Relaxed structures from a DFT study of the reaction BH* → B* + H* (decomposition of an adsorbed fragment; the group's H moves to a surface Ge atom that is two bonds from its site) bridging the two atoms of one dimer (Ge and Ge) on otherwise clean Si(001)-2×1, with its top layer of Ge

They can include metastable forms and reference structures, such as a clean host or a free molecule. Learned potentials proposed many of the starting structures, and made any amorphous part.

A slab (BGe16H33Si96), relaxed in r2SCAN+rVV10 with the first 64 atoms held:
146
Lattice="15.3748 0 0 0 15.3748 0 0 0 25" pbc="T T F"
H 1.922 0.789 6
H 5.766 0.789 6
H 9.609 0.789 6
H 13.453 0.789 6
H 1.922 3.055 6
H 5.766 3.055 6
H 9.609 3.055 6
H 13.453 3.055 6
H 1.922 4.633 6
H 5.766 4.633 6
H 9.609 4.633 6
H 13.453 4.633 6
H 1.922 6.899 6
H 5.766 6.899 6
H 9.609 6.899 6
H 13.453 6.899 6
H 1.922 8.476 6
H 5.766 8.476 6
H 9.609 8.476 6
H 13.453 8.476 6
H 1.922 10.742 6
H 5.766 10.742 6
H 9.609 10.742 6
H 13.453 10.742 6
H 1.922 12.32 6
H 5.766 12.32 6
H 9.609 12.32 6
H 13.453 12.32 6
H 1.922 14.586 6
H 5.766 14.586 6
H 9.609 14.586 6
H 13.453 14.586 6
Si 1.922 1.922 6.968
Si 5.766 1.922 6.968
Si 9.609 1.922 6.968
Si 13.453 1.922 6.968
Si 1.922 5.766 6.968
Si 5.766 5.766 6.968
Si 9.609 5.766 6.968
Si 13.453 5.766 6.968
Si 1.922 9.609 6.968
Si 5.766 9.609 6.968
Si 9.609 9.609 6.968
Si 13.453 9.609 6.968
Si 1.922 13.453 6.968
Si 5.766 13.453 6.968
Si 9.609 13.453 6.968
Si 13.453 13.453 6.968
Si 0 1.922 8.327
Si 3.844 1.922 8.327
Si 7.687 1.922 8.327
Si 11.531 1.922 8.327
Si 0 5.766 8.327
Si 3.844 5.766 8.327
Si 7.687 5.766 8.327
Si 11.531 5.766 8.327
Si 0 9.609 8.327
Si 3.844 9.609 8.327
Si 7.687 9.609 8.327
Si 11.531 9.609 8.327
Si 0 13.453 8.327
Si 3.844 13.453 8.327
Si 7.687 13.453 8.327
Si 11.531 13.453 8.327
Si 3.867 -0.001 9.688
Si 7.662 0.005 9.707
Si 11.545 0.002 9.69
Si 15.325 0.005 9.689
Si 3.886 3.841 9.682
Si 7.66 3.836 9.679
Si 11.577 3.84 9.678
Si 15.359 3.84 9.681
Si 3.857 7.691 9.68
Si 7.64 7.693 9.675
Si 11.552 7.688 9.669
Si 15.347 7.696 9.661
Si 3.89 11.53 9.687
Si 7.669 11.527 9.686
Si 11.572 11.529 9.691
Si 15.342 11.526 9.7
Si 9.621 3.794 10.946
Si 9.594 7.694 10.94
Si 1.904 0.001 10.963
Si 9.615 0.007 11.016
Si 1.938 3.845 10.966
Si 1.903 7.691 10.963
Si 1.938 11.531 10.965
Si 9.621 11.52 10.973
Si 13.424 0.014 11.127
Si 5.776 3.834 11.117
Si 13.471 3.837 11.108
Si 5.744 7.697 11.106
Si 13.461 7.717 11.067
Si 5.786 11.533 11.127
Si 5.753 15.372 11.131
Si 13.449 11.511 11.153
Si 9.527 5.736 12.202
Si 1.921 1.922 12.301
Si 1.895 5.77 12.297
Si 1.923 9.61 12.305
Si 9.668 9.591 12.305
Si 9.597 13.431 12.312
Si 1.924 13.454 12.3
Si 9.613 1.939 12.369
Si 13.468 5.798 12.424
Si 5.768 1.919 12.53
Si 13.446 1.938 12.542
Si 5.701 5.778 12.483
Si 5.757 9.601 12.521
Si 5.78 13.45 12.534
Si 13.46 13.462 12.513
Si 13.423 9.572 12.552
Si 11.413 5.917 13.543
Si 7.709 5.699 13.707
Si 0.075 1.789 13.795
Si 7.762 1.832 13.814
Si 3.766 2.061 13.797
Si 3.734 5.646 13.789
Si 0.035 5.897 13.781
Si 0.067 9.466 13.79
Si 7.782 9.638 13.762
Si 3.766 9.743 13.805
Si 3.772 13.329 13.792
Si 11.458 13.4 13.775
Si 7.785 13.532 13.81
Si 0.077 13.579 13.794
Si 11.48 2.11 13.889
Si 11.43 9.365 13.869
Ge 8.796 7.629 14.533
Ge 2.91 0.006 14.604
Ge 0.908 3.852 14.598
Ge 2.883 7.697 14.607
Ge 0.925 11.519 14.601
Ge 10.519 0.052 14.677
B 10.844 7.586 14.687
Ge 8.355 3.824 14.984
Ge 10.896 11.421 15.044
Ge 8.401 11.554 15.008
Ge 10.846 4.098 15.188
Ge 3.294 3.855 15.407
Ge 0.493 7.674 15.407
Ge 3.308 11.541 15.408
Ge 0.527 15.372 15.41
Ge 8.143 15.37 15.372
Ge 12.021 6.265 15.915
H 11.416 11.528 16.486
